Relaxed structures from a DFT study of a regular In-O bond near the interface of amorphous HfO2 on amorphous In2O3

They can include metastable forms and reference structures, such as a clean host or a free molecule. Learned potentials proposed many of the starting structures, and made any amorphous part.

A reaction's end (H2Hf40In52O158), relaxed in r2SCAN:
252
Lattice="11 0 0 0 11 0 0 0 26.2338" pbc="T T T"
O 10.903 9.518 0.008
O 0.084 4.542 0.247
O 9.563 7.237 0.235
Hf 7.732 8.162 0.203
Hf 5.653 5.461 0.349
O 5.853 9.458 0.268
In 1.868 5.699 0.494
O 3.961 6.441 0.517
In 9.86 0.257 0.639
O 1.079 0.843 0.584
O 7.74 0.89 0.753
O 2.744 3.688 1.013
O 2.807 9.658 1.123
In 5.735 0.331 1.406
In 0.773 2.942 1.433
H 9.853 5.292 1.436
In 4.338 8.279 1.421
O 3.784 1.262 1.597
H 9.182 5.477 1.742
O 6.588 7.132 1.654
O 8.67 9.359 1.67
O 9.911 2.024 1.896
In 10.727 8.31 1.895
In 7.913 2.834 2.099
O 5.582 4.583 2.127
O 1.51 7.193 2.052
In 2.128 0.139 2.456
O 6.085 1.987 2.677
In 4.18 3.05 2.718
O 0.925 4.704 2.904
O 0.209 10.156 3.062
O 5.623 10.114 3.216
O 1.369 1.935 3.304
In 7.506 9.135 3.338
O 8.121 4.564 3.366
O 4.284 7.436 3.392
In 6.377 5.938 3.525
In 10.115 5.327 3.746
In 2.336 6.393 3.769
O 9.992 7.453 3.755
In 10.297 1.403 3.921
O 8.253 1.851 4.1
O 3.461 4.5 4.178
O 7.131 7.558 4.527
O 2.679 10.518 4.503
In 6.321 0.886 4.594
O 4.315 1.982 4.661
In 1.537 3.583 4.68
O 10.39 3.383 4.815
In 4.235 9.002 4.853
In 0.783 9.55 5.038
O 7.852 10.332 4.997
O 2.232 7.996 5.249
In 8.225 3.572 5.43
O 6.314 5.031 5.487
O 1.194 5.567 5.553
O 10.726 0.433 5.696
In 8.915 7.521 5.69
In 4.748 3.689 5.845
O 9.179 5.485 5.751
In 3.186 0.837 6.141
O 6.66 2.373 6.203
O 5.086 10.665 6.16
O 1.827 2.531 6.447
O 10.362 8.868 6.485
O 4.588 7.897 6.655
In 8.995 10.545 6.673
In 2.573 6.7 6.983
In 10.704 4.897 7.062
In 5.966 6.315 7.211
O 7.547 7.883 7.228
O 4.111 5.171 7.267
In 0.317 1.572 7.543
O 4.195 2.309 7.489
O 9.621 3.053 7.458
O 1.877 10.869 7.615
In 5.999 1.355 7.884
In 5.727 9.308 7.881
O 1.531 4.994 8.136
O 7.4 10.759 8.086
O 10.068 6.458 8.329
O 10.121 0.081 8.408
In 2.949 3.598 8.559
O 7.259 5.128 8.621
O 1.686 7.677 8.578
In 0.363 9.252 8.589
O 4.705 10.926 9.015
In 8.254 7.143 9.108
O 5.902 7.618 9.131
In 8.68 3.462 9.347
O 1.499 2.142 9.372
In 2.659 0.32 9.602
O 6.62 2.357 9.619
In 0.692 6.053 9.723
O 9.552 8.844 9.706
O 10.432 4.347 9.982
In 8.616 10.786 10.002
O 4.03 4.161 10.204
In 6.022 4.452 10.205
O 1.341 9.964 10.447
O 9.324 1.782 10.645
In 5.577 0.781 10.872
O 6.677 9.977 10.854
In 0.345 2.871 11.089
O 7.908 7.29 11.2
In 5.669 7.982 11.184
O 3.599 1.096 11.344
O 7.828 4.244 11.307
O 3.56 7.416 11.271
O 1.658 4.723 11.529
O 0.455 7.145 11.457
O 5.727 5.875 11.753
In 9.681 8.259 11.819
In 1.99 8.594 11.876
In 3.643 5.406 11.97
O 9.034 10.279 12.071
In 8.276 2.57 12.433
O 6.72 1.179 12.513
O 0.967 1.593 12.744
In 7.672 5.84 12.753
O 10.228 3.674 12.873
In 3.049 2.224 13.026
In 0.221 5.503 12.953
O 4.447 3.697 13.126
O 5.83 8.666 13.202
In 7.195 10.246 13.228
O 0.206 9.048 13.295
In 10.497 10.998 13.324
O 9.499 6.784 13.413
O 3.123 9.082 13.559
O 9.273 1.569 14.021
O 7.209 3.51 14.165
O 1.593 3.954 14.231
O 3.983 6.09 14.169
O 3.658 1.024 14.606
Hf 0.129 2.666 14.606
O 6.719 6.039 14.587
O 0.788 6.457 14.738
Hf 4.526 8.102 14.725
O 8.742 9.295 14.684
Hf 5.397 4.339 14.806
In 2.251 10.446 14.83
O 6.901 0.369 15.149
O 0.507 0.558 15.138
Hf 10.449 8.042 15.128
Hf 2.431 5.523 15.523
Hf 7.942 2.228 15.611
O 9.692 3.658 15.646
O 1.206 8.846 15.722
O 3.597 3.875 15.934
O 6.171 8.441 15.859
O 3.866 9.77 16.087
Hf 4.936 0.638 16.192
O 5.907 2.624 16.255
O 9.245 6.556 16.271
O 3.346 7.197 16.338
Hf 7.158 6.856 16.447
Hf 8.092 10.095 16.482
O 9.143 0.857 16.591
O 0.9 2.462 16.606
O 5.706 5.378 16.712
O 10.066 9.413 16.9
Hf 9.41 4.76 17.285
Hf 0.094 0.775 17.397
O 1.738 5.075 17.37
Hf 2.283 8.543 17.383
O 8.05 3.253 17.468
O 6.259 10.738 17.48
O 3.676 1.192 17.628
Hf 2.58 3.142 17.647
O 7.861 8.392 17.757
O 1.537 10.438 17.871
Hf 6.253 4.006 18
O 0.668 7.507 18.129
O 7.664 5.635 18.244
O 4.412 3.463 18.554
O 10.617 4.469 18.792
Hf 9.928 8.636 18.799
O 8.492 10.401 18.818
O 10.092 1.574 19.04
O 1.51 1.69 18.956
Hf 6.586 9.688 19.118
O 3.185 9.063 19.194
Hf 2.939 0.171 19.366
Hf 1.22 5.843 19.362
O 5.857 7.846 19.354
O 2.146 3.91 19.636
O 3.161 6.288 19.56
O 9.08 7.2 19.899
O 4.979 10.728 19.911
Hf 0.255 2.94 20.131
O 6.156 4.472 20.086
Hf 7.166 6.408 20.207
O 10.52 9.909 20.237
Hf 8.956 0.608 20.424
Hf 4.113 3.679 20.523
Hf 4.048 7.686 20.491
O 7.225 1.809 20.6
O 0.533 7.423 20.651
O 3.698 1.715 20.779
O 7.199 10.25 21.057
O 0.308 4.918 21.183
O 1.952 10.765 21.208
O 8.451 5.137 21.288
O 9.598 2.49 21.352
Hf 5.641 0.786 21.53
O 5.503 6.665 21.493
Hf 0.87 9.109 21.716
Hf 7.473 3.496 21.84
Hf 9.926 6.536 21.831
O 1.125 2.468 21.976
O 3.223 4.732 21.981
O 7.821 7.598 21.99
O 2.812 8.083 22.027
O 5.396 2.862 22.157
O 9.348 0.119 22.37
O 10.036 8.526 22.63
O 4.283 10.94 22.736
Hf 2.493 1.069 22.821
Hf 8.07 9.558 22.875
Hf 1.355 4.452 23.003
O 6.483 4.798 23.199
O 0.684 6.463 23.207
Hf 10.258 1.767 23.28
Hf 6.497 6.819 23.37
O 6.816 0.345 23.526
O 8.239 2.83 23.555
Hf 4.467 4.406 23.621
O 6.181 8.851 23.629
O 0.836 0.604 23.823
O 3.016 2.829 23.817
O 1.185 9.056 23.801
O 10.784 3.639 23.943
O 9.245 6.274 23.889
O 4.575 6.452 23.934
Hf 2.654 7.329 23.979
O 2.53 5.241 24.507
Hf 5.051 10.314 24.537
Hf 10.5 7.88 24.678
O 8.602 9.034 24.785
O 3.157 0.432 24.875
O 3.559 8.919 24.903
O 9.38 1.139 25.029
Hf 7.446 1.77 25.115
In 9.407 4.656 25.218
O 6.912 6.575 25.406
O 5.01 3.883 25.51
O 5.503 1.124 25.601
O 1.329 7.417 25.596
Hf 1.809 10.075 25.565
In 3.556 2.245 25.886
O 7.841 3.623 26.231

A reaction's end (H2Hf40In52O158), relaxed in r2SCAN:
252
Lattice="11 0 0 0 11 0 0 0 26.2338" pbc="T T T"
O 10.92 9.542 0.006
O 9.572 7.305 0.244
Hf 7.706 8.234 0.183
O 5.869 9.511 0.22
O 0.002 4.598 0.335
Hf 5.55 5.535 0.308
O 3.882 6.516 0.546
In 9.867 0.265 0.622
O 1.095 0.865 0.571
In 1.803 5.734 0.554
O 7.739 0.877 0.745
O 2.719 3.717 1
H 8.863 5.859 1.145
O 2.835 9.681 1.124
In 5.724 0.363 1.379
In 0.759 2.958 1.418
H 8.435 5.348 1.486
In 4.381 8.326 1.49
O 3.781 1.296 1.581
O 6.481 7.282 1.674
O 8.655 9.381 1.669
O 9.914 2.016 1.879
In 10.705 8.349 1.901
In 7.917 2.808 2.062
O 5.568 4.638 2.08
O 1.48 7.245 2.092
In 2.131 0.16 2.446
O 6.077 2.016 2.661
In 4.177 3.083 2.697
O 0.929 4.739 2.897
O 0.196 10.19 3.072
O 5.582 10.108 3.166
O 1.368 1.954 3.288
O 8.126 4.551 3.328
In 7.46 9.12 3.314
O 4.26 7.432 3.444
In 6.349 5.953 3.506
In 10.087 5.319 3.67
O 9.925 7.431 3.703
In 2.316 6.421 3.793
In 10.297 1.393 3.901
O 8.25 1.844 4.077
O 3.459 4.505 4.166
O 7.105 7.553 4.529
O 2.673 10.537 4.494
In 6.312 0.893 4.574
O 4.317 1.986 4.645
In 1.531 3.594 4.67
O 10.388 3.383 4.776
In 4.211 9.011 4.879
O 7.82 10.327 4.973
In 0.785 9.588 5.054
O 2.211 8.025 5.282
In 8.234 3.567 5.407
O 6.318 5.026 5.461
O 1.219 5.574 5.561
O 10.706 0.446 5.695
O 9.192 5.481 5.712
In 8.904 7.512 5.663
In 4.748 3.693 5.83
In 3.183 0.853 6.131
O 5.075 10.663 6.148
O 6.666 2.371 6.189
O 1.818 2.537 6.438
O 10.341 8.869 6.46
O 4.579 7.896 6.673
In 8.974 10.54 6.651
In 10.707 4.91 7.041
In 2.578 6.705 6.998
In 5.971 6.313 7.193
O 7.546 7.876 7.214
O 4.118 5.17 7.26
O 9.626 3.064 7.443
In 0.307 1.575 7.536
O 4.194 2.313 7.476
O 1.868 10.87 7.597
In 5.998 1.359 7.872
In 5.724 9.307 7.886
O 1.529 4.997 8.136
O 7.391 10.757 8.074
O 10.062 6.455 8.319
O 10.108 0.076 8.391
In 2.947 3.599 8.551
O 7.258 5.125 8.61
O 1.675 7.68 8.584
In 0.351 9.253 8.581
O 4.699 10.93 9.002
In 8.25 7.144 9.101
O 5.912 7.614 9.129
In 8.68 3.465 9.335
O 1.495 2.14 9.363
In 2.653 0.319 9.591
O 6.618 2.355 9.608
In 0.682 6.051 9.72
O 9.547 8.841 9.702
O 10.427 4.348 9.985
In 8.614 10.785 9.994
O 4.028 4.158 10.198
In 6.02 4.452 10.195
O 1.336 9.965 10.439
O 9.322 1.782 10.633
O 6.675 9.977 10.84
In 5.575 0.78 10.862
In 0.344 2.871 11.085
O 7.909 7.285 11.197
In 5.67 7.978 11.182
O 3.596 1.092 11.334
O 7.825 4.24 11.299
O 3.56 7.415 11.264
O 1.657 4.722 11.526
O 0.453 7.144 11.455
O 5.725 5.872 11.748
In 9.679 8.257 11.818
In 1.989 8.593 11.867
In 3.641 5.403 11.965
O 9.032 10.278 12.064
In 8.276 2.567 12.426
O 6.719 1.177 12.503
O 0.966 1.593 12.74
In 7.672 5.834 12.747
O 10.225 3.672 12.869
In 3.05 2.216 13.02
In 0.222 5.502 12.952
O 4.443 3.694 13.123
O 5.829 8.668 13.197
In 7.195 10.246 13.223
O 0.206 9.047 13.293
In 10.495 10.996 13.321
O 9.499 6.781 13.411
O 3.12 9.077 13.554
O 9.272 1.568 14.015
O 7.207 3.503 14.159
O 1.589 3.957 14.229
O 3.982 6.088 14.167
O 3.657 1.018 14.6
Hf 0.128 2.665 14.603
O 6.721 6.032 14.582
O 0.788 6.456 14.737
Hf 4.524 8.1 14.721
O 8.741 9.293 14.678
Hf 5.396 4.334 14.802
In 2.249 10.439 14.828
O 6.902 0.367 15.143
O 0.508 0.556 15.134
Hf 10.449 8.04 15.125
Hf 2.431 5.521 15.523
Hf 7.943 2.226 15.607
O 9.691 3.656 15.645
O 1.207 8.841 15.725
O 3.596 3.871 15.931
O 6.17 8.434 15.853
O 3.867 9.767 16.085
Hf 4.935 0.637 16.188
O 5.907 2.622 16.251
O 9.246 6.553 16.271
O 3.348 7.195 16.337
Hf 7.158 6.85 16.442
Hf 8.092 10.092 16.477
O 9.145 0.852 16.585
O 0.901 2.461 16.603
O 5.707 5.374 16.709
O 10.062 9.402 16.894
Hf 9.41 4.757 17.286
Hf 0.098 0.773 17.392
O 1.743 5.075 17.373
Hf 2.285 8.54 17.388
O 8.049 3.251 17.466
O 6.258 10.733 17.471
O 3.675 1.191 17.622
Hf 2.581 3.14 17.645
O 7.852 8.386 17.756
O 1.542 10.435 17.868
Hf 6.253 4.005 18
O 0.672 7.506 18.139
O 7.663 5.632 18.244
O 4.412 3.462 18.554
O 10.618 4.469 18.792
Hf 9.923 8.631 18.795
O 8.491 10.396 18.808
O 10.095 1.571 19.031
O 1.511 1.687 18.951
Hf 6.583 9.682 19.11
O 3.184 9.051 19.207
Hf 2.939 0.167 19.364
Hf 1.222 5.841 19.37
O 5.856 7.842 19.374
O 2.144 3.907 19.637
O 3.168 6.274 19.576
O 9.086 7.19 19.897
O 4.979 10.733 19.896
Hf 0.256 2.938 20.127
O 6.153 4.477 20.084
Hf 7.166 6.407 20.213
O 10.519 9.899 20.231
Hf 8.955 0.607 20.411
Hf 4.108 3.684 20.521
Hf 4.051 7.674 20.512
O 7.224 1.807 20.587
O 0.542 7.415 20.666
O 3.691 1.717 20.776
O 7.199 10.245 21.042
O 0.307 4.916 21.189
O 1.95 10.759 21.202
O 9.6 2.49 21.338
O 8.448 5.136 21.297
Hf 5.64 0.785 21.521
O 5.508 6.657 21.525
Hf 0.872 9.105 21.721
Hf 7.473 3.489 21.833
Hf 9.925 6.535 21.838
O 1.119 2.469 21.978
O 3.223 4.739 21.986
O 7.827 7.598 21.984
O 2.815 8.062 22.049
O 5.395 2.863 22.149
O 9.348 0.118 22.354
O 10.035 8.528 22.63
O 4.277 10.93 22.714
Hf 2.495 1.068 22.813
Hf 8.066 9.559 22.858
Hf 1.35 4.453 23.014
O 6.495 4.779 23.219
O 0.651 6.453 23.233
Hf 10.261 1.765 23.268
Hf 6.542 6.798 23.391
O 6.803 0.329 23.49
O 8.247 2.796 23.524
Hf 4.471 4.404 23.617
O 6.193 8.831 23.637
O 0.84 0.594 23.809
O 3.011 2.833 23.812
O 1.187 9.047 23.805
O 9.2 6.281 23.901
O 10.792 3.63 23.976
O 4.615 6.433 24.011
Hf 2.663 7.322 24.007
O 2.525 5.245 24.506
Hf 5.054 10.317 24.52
Hf 10.501 7.891 24.681
O 8.607 9.064 24.779
O 3.162 0.438 24.861
O 3.562 8.927 24.893
O 9.386 1.107 25.005
Hf 7.457 1.751 25.094
In 9.399 4.656 25.238
O 4.977 3.91 25.523
O 6.923 6.591 25.452
O 5.501 1.148 25.57
O 1.322 7.423 25.605
Hf 1.824 10.079 25.562
In 3.536 2.259 25.876
O 7.861 3.538 26.18

A reaction's end (H2Hf40In52O158), relaxed in r2SCAN:
252
Lattice="11 0 0 0 11 0 0 0 26.2338" pbc="T T T"
O 10.871 9.346 0.076
Hf 7.467 8.18 0.174
O 5.72 9.366 0.306
Hf 5.601 5.441 0.362
O 0.988 0.803 0.491
O 10.876 4.522 0.454
O 3.871 6.354 0.501
In 9.765 0.096 0.636
O 7.683 0.641 0.665
In 1.744 5.625 0.722
H 9.662 6.595 0.858
O 2.643 3.626 0.964
O 2.736 9.823 1.054
In 0.671 2.796 1.254
In 5.688 0.277 1.418
In 3.907 8.196 1.43
O 3.78 1.288 1.601
O 6.621 6.986 1.583
O 8.671 9.136 1.633
O 9.826 1.894 1.852
In 7.931 2.904 2.079
O 5.594 4.569 2.15
H 10.174 6.65 2.053
O 1.853 7.459 2.11
In 10.913 8.421 2.087
In 2.117 0.217 2.469
O 6.135 1.974 2.601
In 4.209 3.056 2.706
O 1.123 5.002 2.886
O 0.184 10.338 3.04
O 1.351 2.048 3.188
O 8.252 4.699 3.175
O 5.687 10.188 3.299
O 4.41 7.497 3.419
In 7.574 9.236 3.376
In 6.481 5.992 3.478
In 10.184 5.503 3.584
In 10.306 1.454 3.9
In 2.455 6.473 3.88
O 8.265 1.997 4.104
O 3.542 4.514 4.183
O 10.516 7.826 4.166
O 7.511 7.523 4.398
O 2.652 10.561 4.486
In 6.365 0.977 4.586
O 4.372 2.007 4.64
O 10.457 3.496 4.63
In 1.58 3.66 4.594
In 4.276 9.095 4.864
In 0.748 9.499 5.034
O 7.917 10.459 4.998
O 2.348 8.074 5.334
In 8.307 3.683 5.397
O 6.411 5.082 5.433
O 1.358 5.598 5.609
O 9.331 5.553 5.618
O 10.743 0.499 5.68
In 4.811 3.742 5.824
In 9.105 7.581 5.817
In 3.191 0.89 6.119
O 6.707 2.462 6.211
O 5.101 10.733 6.181
O 1.832 2.58 6.369
O 4.693 7.95 6.643
O 10.424 9.014 6.67
In 9.033 10.65 6.704
In 10.812 4.944 6.995
In 2.668 6.765 7.05
In 6.047 6.361 7.183
O 7.595 7.921 7.207
O 4.204 5.223 7.27
O 9.671 3.146 7.388
In 0.361 1.63 7.52
O 4.205 2.366 7.455
O 1.909 10.947 7.637
In 6.01 1.41 7.863
In 5.757 9.365 7.899
O 7.418 10.812 8.092
O 1.588 5.048 8.165
O 10.077 6.494 8.237
O 10.137 0.205 8.448
In 2.997 3.648 8.562
O 7.309 5.176 8.609
O 1.713 7.734 8.612
In 0.407 9.347 8.616
O 4.728 10.992 9.02
In 8.289 7.199 9.106
O 5.953 7.665 9.128
In 8.712 3.511 9.31
O 1.523 2.212 9.362
In 2.682 0.392 9.616
O 6.647 2.41 9.596
In 0.682 6.113 9.694
O 9.581 8.893 9.71
O 10.439 4.411 9.984
In 8.631 10.841 10.009
O 4.07 4.194 10.206
In 6.057 4.505 10.189
O 1.367 10.029 10.469
O 9.336 1.845 10.64
In 5.595 0.842 10.869
O 6.68 10.02 10.857
In 0.355 2.917 11.08
O 7.928 7.326 11.194
In 5.677 8.019 11.178
O 7.847 4.289 11.305
O 3.572 7.438 11.251
O 3.616 1.153 11.354
O 0.459 7.17 11.447
O 1.673 4.74 11.541
O 5.739 5.915 11.744
In 9.691 8.293 11.823
In 2.001 8.612 11.859
In 3.658 5.428 11.965
O 9.036 10.312 12.067
In 8.291 2.613 12.43
O 6.741 1.216 12.508
O 0.957 1.611 12.732
In 7.673 5.878 12.747
O 10.233 3.696 12.877
In 0.226 5.524 12.939
In 3.032 2.253 13.05
O 4.454 3.708 13.118
O 5.829 8.684 13.201
In 7.192 10.27 13.216
In 10.512 0.02 13.303
O 0.207 9.063 13.292
O 9.505 6.804 13.41
O 3.118 9.077 13.554
O 9.27 1.578 14.015
O 7.205 3.509 14.174
O 1.603 3.932 14.23
O 3.972 6.093 14.161
O 3.641 1.019 14.604
Hf 0.118 2.667 14.609
O 6.706 6.039 14.579
O 0.779 6.444 14.74
Hf 4.52 8.102 14.719
O 8.728 9.284 14.678
Hf 5.395 4.33 14.8
In 2.238 10.434 14.828
O 6.885 0.355 15.142
O 0.498 0.555 15.132
Hf 10.43 8.036 15.124
Hf 2.426 5.511 15.518
Hf 7.928 2.21 15.605
O 9.677 3.65 15.648
O 1.19 8.837 15.719
O 3.587 3.861 15.933
O 6.165 8.436 15.856
O 3.856 9.756 16.078
Hf 4.916 0.621 16.191
O 5.888 2.605 16.247
O 9.223 6.545 16.268
O 3.335 7.186 16.334
Hf 7.138 6.841 16.443
Hf 8.066 10.071 16.476
O 9.121 0.834 16.587
O 0.872 2.444 16.612
O 5.685 5.363 16.703
O 10.041 9.394 16.902
Hf 9.381 4.744 17.282
Hf 0.068 0.749 17.393
O 1.719 5.054 17.36
Hf 2.253 8.513 17.383
O 8.026 3.234 17.463
O 6.24 10.721 17.479
O 3.643 1.159 17.622
Hf 2.556 3.117 17.636
O 7.834 8.368 17.761
O 1.507 10.407 17.872
Hf 6.221 3.978 17.986
O 0.637 7.475 18.112
O 7.629 5.613 18.234
O 4.387 3.413 18.549
O 10.59 4.431 18.781
Hf 9.898 8.604 18.798
O 8.465 10.37 18.826
O 10.064 1.531 19.045
O 1.482 1.655 18.956
Hf 6.555 9.664 19.119
O 3.157 9.038 19.194
Hf 1.194 5.804 19.345
Hf 2.907 0.139 19.363
O 5.81 7.832 19.361
O 3.122 6.273 19.544
O 2.117 3.876 19.622
O 9.04 7.163 19.886
O 4.955 10.716 19.906
Hf 0.223 2.901 20.124
O 6.119 4.431 20.07
Hf 7.117 6.375 20.184
O 10.486 9.863 20.249
Hf 8.935 0.559 20.438
Hf 4.091 3.628 20.519
Hf 3.989 7.661 20.506
O 7.203 1.761 20.613
O 0.505 7.384 20.628
O 3.64 1.668 20.808
O 7.169 10.204 21.071
O 0.266 4.866 21.174
O 8.401 5.089 21.244
O 1.915 10.701 21.206
O 9.575 2.443 21.361
Hf 5.625 0.737 21.544
O 5.439 6.604 21.462
Hf 0.83 9.046 21.727
Hf 7.441 3.453 21.847
Hf 9.885 6.466 21.784
O 1.074 2.414 21.986
O 3.178 4.669 21.953
O 7.741 7.58 21.964
O 5.371 2.81 22.147
O 2.755 8.033 22.061
O 9.317 0.064 22.388
O 9.987 8.454 22.611
O 4.252 10.857 22.724
Hf 2.481 1.027 22.786
Hf 8.038 9.501 22.891
Hf 1.316 4.392 23.003
O 6.438 4.757 23.187
O 0.652 6.413 23.179
Hf 10.228 1.726 23.289
Hf 6.414 6.776 23.322
O 6.772 0.29 23.526
O 8.218 2.76 23.551
Hf 4.41 4.373 23.614
O 6.16 8.809 23.703
O 0.818 0.511 23.805
O 2.991 2.778 23.789
O 9.205 6.165 23.771
O 4.487 6.428 23.878
O 1.086 8.946 23.855
O 10.785 3.574 24.031
Hf 2.561 7.238 24.036
O 2.497 5.159 24.473
Hf 10.434 7.758 24.63
Hf 4.966 10.257 24.552
O 3.126 0.424 24.836
O 8.609 8.924 24.806
O 3.432 8.881 24.948
O 9.368 1.06 25.029
Hf 7.422 1.671 25.112
In 9.337 4.636 25.243
O 6.757 6.573 25.347
O 4.981 3.85 25.5
Hf 1.694 10.143 25.49
O 5.458 1.052 25.604
O 1.163 7.163 25.642
In 3.558 2.231 25.863
O 7.794 3.513 26.213
O 9.25 6.787 26.219

A reaction's end (H2Hf40In52O158), relaxed in HSE06:
252
Lattice="11 0 0 0 11 0 0 0 26.2338" pbc="T T T"
O 10.909 9.537 0.026
Hf 7.69 8.212 0.22
O 0.003 4.548 0.333
Hf 5.529 5.558 0.325
O 9.552 7.316 0.293
O 5.819 9.494 0.262
O 3.844 6.508 0.538
In 9.861 0.255 0.631
O 1.076 0.871 0.578
In 1.776 5.701 0.572
O 7.739 0.845 0.746
O 2.71 3.699 1.004
H 8.852 5.833 1.083
O 2.789 9.7 1.121
In 5.718 0.368 1.393
In 0.754 2.933 1.428
H 8.43 5.285 1.372
In 4.302 8.324 1.449
O 3.778 1.303 1.598
O 6.453 7.215 1.641
O 8.628 9.366 1.705
O 9.911 1.981 1.905
In 10.708 8.342 1.916
In 7.931 2.791 2.054
O 5.551 4.655 2.096
O 1.467 7.211 2.094
In 2.114 0.166 2.452
O 6.085 2.036 2.644
In 4.185 3.098 2.695
O 0.915 4.715 2.894
O 0.212 10.161 3.08
O 5.616 10.196 3.216
O 1.348 1.95 3.299
O 8.16 4.557 3.295
O 4.209 7.542 3.417
In 7.462 9.207 3.363
In 6.439 5.949 3.472
In 10.107 5.321 3.673
O 9.982 7.413 3.724
In 2.323 6.449 3.798
In 10.29 1.43 3.938
O 8.245 1.884 4.083
O 3.443 4.529 4.154
O 7.17 7.565 4.47
O 2.659 10.567 4.516
In 6.305 0.941 4.582
O 4.327 2.039 4.647
In 1.537 3.606 4.659
O 10.39 3.401 4.807
In 4.188 9.057 4.885
O 7.819 10.388 5.01
In 0.779 9.601 5.055
O 2.204 8.04 5.295
In 8.22 3.6 5.386
O 6.316 5.066 5.44
O 1.228 5.581 5.556
O 10.701 0.455 5.702
O 9.192 5.482 5.705
In 8.928 7.511 5.654
In 4.742 3.747 5.818
In 3.188 0.895 6.134
O 6.669 2.416 6.19
O 5.06 10.715 6.153
O 1.811 2.542 6.419
O 10.335 8.886 6.449
O 4.6 7.954 6.661
In 8.985 10.547 6.671
In 10.716 4.909 7.019
In 2.565 6.726 6.993
O 4.117 5.231 7.233
In 5.97 6.359 7.186
O 7.563 7.867 7.19
In 0.321 1.59 7.548
O 4.201 2.376 7.464
O 9.674 3.085 7.497
O 1.883 10.917 7.621
In 6.002 1.406 7.866
In 5.72 9.36 7.881
O 1.525 5.008 8.139
O 7.393 10.791 8.068
O 10.042 6.42 8.314
O 10.121 0.089 8.397
In 2.953 3.632 8.559
O 7.252 5.155 8.62
O 1.64 7.689 8.557
In 0.378 9.299 8.6
O 4.711 10.982 8.994
In 8.255 7.167 9.081
O 5.927 7.677 9.112
O 1.512 2.172 9.375
In 8.708 3.498 9.362
In 2.674 0.36 9.602
O 6.621 2.38 9.604
In 0.655 6.07 9.701
O 9.569 8.856 9.692
In 8.622 10.796 9.999
O 10.428 4.381 10.058
O 4.047 4.21 10.173
In 6.036 4.466 10.192
O 1.394 9.972 10.43
O 9.324 1.798 10.636
O 6.688 10.001 10.817
In 5.603 0.8 10.854
In 0.364 2.893 11.104
O 7.927 7.303 11.172
In 5.679 7.996 11.165
O 3.633 1.123 11.328
O 7.82 4.242 11.32
O 3.578 7.429 11.273
O 0.468 7.156 11.438
O 1.676 4.731 11.552
O 5.738 5.895 11.725
In 9.695 8.264 11.804
In 2.001 8.594 11.859
In 3.657 5.416 11.956
O 9.044 10.275 12.063
In 8.288 2.573 12.437
O 6.751 1.167 12.489
O 0.985 1.601 12.736
In 7.676 5.867 12.72
O 10.241 3.676 12.886
In 0.23 5.506 12.941
In 3.071 2.206 13.026
O 4.434 3.703 13.115
O 5.826 8.691 13.175
In 7.205 10.248 13.219
O 0.205 9.055 13.283
In 10.498 10.995 13.327
O 9.509 6.784 13.381
O 3.11 9.092 13.543
O 9.285 1.562 14.014
O 7.197 3.454 14.172
O 1.592 3.957 14.249
O 3.989 6.091 14.162
O 3.661 1.012 14.603
Hf 0.137 2.664 14.601
O 6.746 5.993 14.562
O 0.791 6.454 14.723
Hf 4.513 8.104 14.705
O 8.743 9.284 14.674
Hf 5.409 4.321 14.795
In 2.255 10.436 14.832
O 6.91 0.351 15.145
O 0.522 0.554 15.126
Hf 10.45 8.032 15.114
Hf 2.436 5.514 15.514
Hf 7.951 2.206 15.615
O 9.688 3.627 15.66
O 1.2 8.847 15.722
O 6.165 8.4 15.822
O 3.61 3.874 15.933
O 3.868 9.763 16.074
Hf 4.941 0.626 16.193
O 5.913 2.601 16.266
O 9.241 6.526 16.262
O 3.336 7.204 16.316
Hf 7.161 6.832 16.427
Hf 8.098 10.07 16.476
O 9.157 0.824 16.588
O 0.911 2.454 16.603
O 5.723 5.354 16.689
O 10.046 9.347 16.896
Hf 9.402 4.739 17.288
Hf 0.107 0.777 17.394
O 1.757 5.068 17.368
Hf 2.275 8.535 17.382
O 8.045 3.236 17.472
O 6.263 10.71 17.467
O 3.676 1.173 17.624
Hf 2.589 3.137 17.64
O 7.828 8.37 17.75
O 1.53 10.425 17.879
Hf 6.251 3.991 17.994
O 0.672 7.494 18.141
O 7.654 5.617 18.243
O 4.416 3.444 18.561
O 10.624 4.454 18.783
Hf 9.919 8.611 18.809
O 8.494 10.367 18.815
O 1.519 1.682 18.948
O 10.104 1.548 19.038
Hf 6.584 9.666 19.11
O 3.19 9.049 19.192
Hf 2.939 0.157 19.368
Hf 1.22 5.829 19.364
O 5.852 7.835 19.395
O 2.149 3.9 19.632
O 3.151 6.289 19.577
O 9.054 7.19 19.912
O 4.985 10.717 19.907
Hf 0.26 2.925 20.126
O 6.151 4.458 20.085
Hf 7.154 6.39 20.226
O 10.511 9.883 20.246
Hf 8.965 0.579 20.422
Hf 4.112 3.658 20.526
Hf 4.036 7.68 20.515
O 7.233 1.787 20.616
O 0.505 7.407 20.656
O 3.692 1.693 20.787
O 7.204 10.225 21.048
O 0.302 4.896 21.178
O 1.946 10.736 21.21
O 9.62 2.447 21.343
O 8.442 5.119 21.303
Hf 5.65 0.761 21.53
O 5.486 6.65 21.521
Hf 0.857 9.084 21.735
Hf 7.457 3.479 21.847
Hf 9.919 6.518 21.849
O 1.129 2.453 21.975
O 3.225 4.71 21.981
O 7.816 7.562 22.022
O 2.79 8.061 22.05
O 5.394 2.844 22.149
O 9.345 0.088 22.367
O 10.02 8.498 22.647
O 4.278 10.927 22.729
Hf 2.507 1.063 22.805
Hf 8.055 9.536 22.874
Hf 1.351 4.436 22.998
O 6.473 4.779 23.213
O 0.682 6.443 23.189
Hf 10.266 1.737 23.268
Hf 6.48 6.802 23.394
O 6.797 0.309 23.503
O 8.247 2.774 23.528
Hf 4.451 4.392 23.63
O 6.165 8.833 23.635
O 0.855 0.572 23.809
O 3.02 2.817 23.818
O 1.154 9.02 23.83
O 9.267 6.238 23.944
O 10.802 3.597 23.965
O 4.572 6.429 24.006
Hf 2.618 7.305 24.015
O 2.516 5.221 24.49
Hf 5.031 10.306 24.537
Hf 10.475 7.869 24.706
O 8.577 9.025 24.793
O 3.165 0.45 24.873
O 3.517 8.932 24.903
O 9.393 1.082 25.008
Hf 7.464 1.715 25.097
In 9.419 4.591 25.231
O 6.895 6.594 25.436
O 4.977 3.914 25.535
Hf 1.794 10.114 25.546
O 5.504 1.13 25.585
O 1.273 7.351 25.605
In 3.552 2.261 25.886
O 7.894 3.488 26.181
